Relaxed surfaces of AsScF2Ca (P63mc)

Miller indices refer to the conventional cell with roughly a = 3.8 Å, c = 13.1 Å. A slab's termination, or an adsorbate's site, needn't be the most stable one. Unless it was free, the lattice is the bulk crystal's, which may come from another functional.

A (0001) slab (4 As, 4 Ca, 8 F and 4 Sc atoms), relaxed in r2SCAN with the first 8 atoms held:
20
Lattice="3.8738 0 0 0 6.7096 0 0 0 26.7292" pbc="T T F"
Sc 0 2.237 11.863
Sc 1.937 5.591 11.863
F 1.937 1.118 12.674
F 0 4.473 12.674
F 0 2.237 14.055
F 1.937 5.591 14.055
Ca 1.937 1.118 14.976
Ca 0 4.473 14.976
F 1.937 1.117 7.616
F 0 4.472 7.616
Ca 0 2.236 8.408
Ca 1.937 5.59 8.408
As 1.937 3.354 10.389
As 0 6.709 10.389
As 2.118 3.307 16.971
As 3.693 6.661 16.971
Sc 1.596 1.017 18.442
Sc 0.34 4.372 18.442
F 0.488 2.47 19.494
F 1.449 5.825 19.494

A (10-10) slab (8 As, 8 Ca, 16 F and 8 Sc atoms), relaxed in r2SCAN:
40
Lattice="3.8738 0 0 0 13.0909 0 0 0 28.4393" pbc="T T F"
As 0 0.088 7.531
Ca 1.937 11.275 8.544
Sc 1.937 1.4 8.687
F 1.937 3.585 8.72
F 1.937 8.904 8.833
Ca 0 4.45 9.65
F 0 10.334 9.798
Sc 0 8.251 9.913
F 0 2.273 9.987
As 1.937 6.514 10.625
As 1.937 13.047 10.99
F 0 8.848 11.893
Sc 0 1.478 11.98
F 0 3.725 12.027
Ca 0 11.195 12.01
Ca 1.937 4.587 13.036
Sc 1.937 8.02 13.131
F 1.937 10.19 13.095
F 1.937 2.292 13.182
As 0 6.529 14.108
As 0 13.075 14.331
Sc 1.937 1.475 15.308
F 1.937 3.645 15.344
F 1.937 8.837 15.257
Ca 1.937 11.132 15.403
Ca 0 4.649 16.429
F 0 10.271 16.413
F 0 2.303 16.546
Sc 0 8.024 16.46
As 1.937 6.502 17.45
As 1.937 13.06 17.814
Sc 0 1.706 18.526
F 0 8.818 18.452
F 0 3.788 18.641
Ca 0 10.996 18.789
F 1.937 2.358 19.607
F 1.937 10.13 19.72
Sc 1.937 7.946 19.752
Ca 1.937 4.73 19.895
As 0 6.633 20.908

A (11-20) slab (12 As, 12 Ca, 24 F and 12 Sc atoms), relaxed in r2SCAN with the first 20 atoms held:
60
Lattice="6.7096 0 0 0 13.0909 0 0 0 24.7045" pbc="T T F"
As 0 0.001 11.384
Sc 2.237 1.498 11.384
F 4.473 2.309 11.384
F 2.237 3.691 11.384
Ca 4.473 4.611 11.384
As 0 6.546 11.384
Sc 4.473 8.044 11.384
F 2.237 8.855 11.384
F 4.473 10.237 11.384
Ca 2.237 11.157 11.384
As 3.355 0.001 13.321
Sc 5.591 1.498 13.321
F 1.118 2.309 13.321
F 5.591 3.691 13.321
Ca 1.118 4.611 13.321
As 3.355 6.546 13.321
Sc 1.118 8.044 13.321
F 5.591 8.855 13.321
F 1.118 10.237 13.321
Ca 5.591 11.157 13.321
As 0.258 0.126 7.271
As 6.452 6.671 7.271
F 4.287 2.279 7.617
F 2.22 3.724 7.61
Ca 4.394 4.564 7.576
F 2.422 8.824 7.617
F 4.49 10.27 7.61
Ca 2.315 11.109 7.576
Sc 2.232 1.634 7.913
Sc 4.477 8.179 7.913
Sc 5.675 1.454 9.227
Sc 1.035 7.999 9.227
Ca 1 4.693 9.317
Ca 5.71 11.239 9.317
F 5.599 3.664 9.359
F 1.11 10.21 9.359
F 1.15 2.338 9.528
As 3.266 6.482 9.456
F 5.559 8.883 9.528
As 3.444 13.027 9.456
F 4.505 2.338 15.177
As 6.621 6.482 15.249
F 2.204 8.883 15.177
As 0.089 13.027 15.249
F 2.245 3.664 15.345
F 4.465 10.21 15.345
Ca 4.354 4.693 15.388
Ca 2.355 11.239 15.388
Sc 2.32 1.454 15.478
Sc 4.39 7.999 15.478
Sc 5.587 1.634 16.791
Sc 1.123 8.179 16.791
F 0.932 2.279 17.087
F 5.575 3.724 17.095
Ca 1.039 4.564 17.128
F 5.777 8.824 17.087
F 1.135 10.27 17.095
Ca 5.67 11.109 17.128
As 3.612 0.126 17.433
As 3.097 6.671 17.433

A (21-30) slab (18 As, 18 Ca, 36 F and 18 Sc atoms), relaxed in r2SCAN with the first 32 atoms held:
90
Lattice="10.2492 0 0 0 13.0909 0 0 0 26.432" pbc="T T F"
As 9.517 0.001 11.314
As 9.517 6.546 11.314
Sc 1.464 1.498 11.737
F 1.464 3.691 11.737
F 1.464 8.855 11.737
Ca 1.464 11.157 11.737
F 3.66 2.309 12.159
Ca 3.66 4.611 12.159
Sc 3.66 8.044 12.159
F 3.66 10.237 12.159
As 5.857 0.001 12.582
As 5.857 6.546 12.582
Sc 8.053 1.498 13.005
F 8.053 3.691 13.005
F 8.053 8.855 13.005
Ca 8.053 11.157 13.005
F 0 2.309 13.427
Ca 0 4.611 13.427
Sc 0 8.044 13.427
F 0 10.237 13.427
As 2.196 0.001 13.85
As 2.196 6.546 13.85
Sc 4.392 1.498 14.273
F 4.392 3.691 14.273
F 4.392 8.855 14.273
Ca 4.392 11.157 14.273
F 6.589 2.309 14.695
Ca 6.589 4.611 14.695
Sc 6.589 8.044 14.695
F 6.589 10.237 14.695
As 8.785 0.001 15.118
As 8.785 6.546 15.118
As 0.331 0.089 7.321
Ca 2.269 11.15 8.044
F 2.097 3.754 8.054
F 2.161 8.829 8.186
Sc 2.163 1.6 8.319
F 4.183 2.299 8.37
Ca 4.296 4.545 8.394
F 4.352 10.202 8.403
As 6.386 6.657 8.53
As 6.749 0.075 8.62
Sc 4.325 8.152 8.746
F 9.303 8.857 8.962
Ca 8.884 11.16 9.006
Sc 8.948 1.356 9.083
F 8.862 3.475 9.344
Ca 0.632 4.545 9.645
F 0.851 10.395 9.72
F 0.861 2.276 9.757
Sc 0.773 8.236 9.826
As 2.779 6.464 9.976
As 3.044 13.035 10.112
Sc 5.316 1.478 10.297
Ca 5.313 11.239 10.301
F 5.098 3.727 10.355
F 5.028 8.873 10.536
Ca 7.29 4.579 10.732
Sc 7.249 7.94 10.738
F 7.405 10.078 10.667
F 7.14 2.345 11.099
F 0.913 8.891 15.333
Sc 0.804 1.394 15.694
Ca 0.763 11.124 15.7
F 0.648 3.533 15.765
F 3.025 2.327 15.896
Ca 2.74 4.694 16.131
Sc 2.737 8.023 16.135
F 2.955 10.272 16.077
As 5.008 6.49 16.32
As 5.274 13.01 16.456
Sc 7.279 1.69 16.606
F 7.202 3.849 16.712
F 7.192 8.822 16.675
Ca 7.421 11.09 16.787
F 9.44 10.021 17.088
Sc 9.354 7.901 17.349
Ca 9.418 4.614 17.426
F 8.999 2.311 17.47
Sc 3.728 1.607 17.686
As 1.303 6.62 17.812
As 1.667 0.111 17.902
F 3.701 3.656 18.029
Ca 3.757 11.091 18.038
Sc 5.89 8.145 18.113
F 3.87 8.845 18.062
F 5.892 2.284 18.246
Ca 5.784 4.605 18.388
F 5.956 10.299 18.378
As 7.722 6.635 19.111
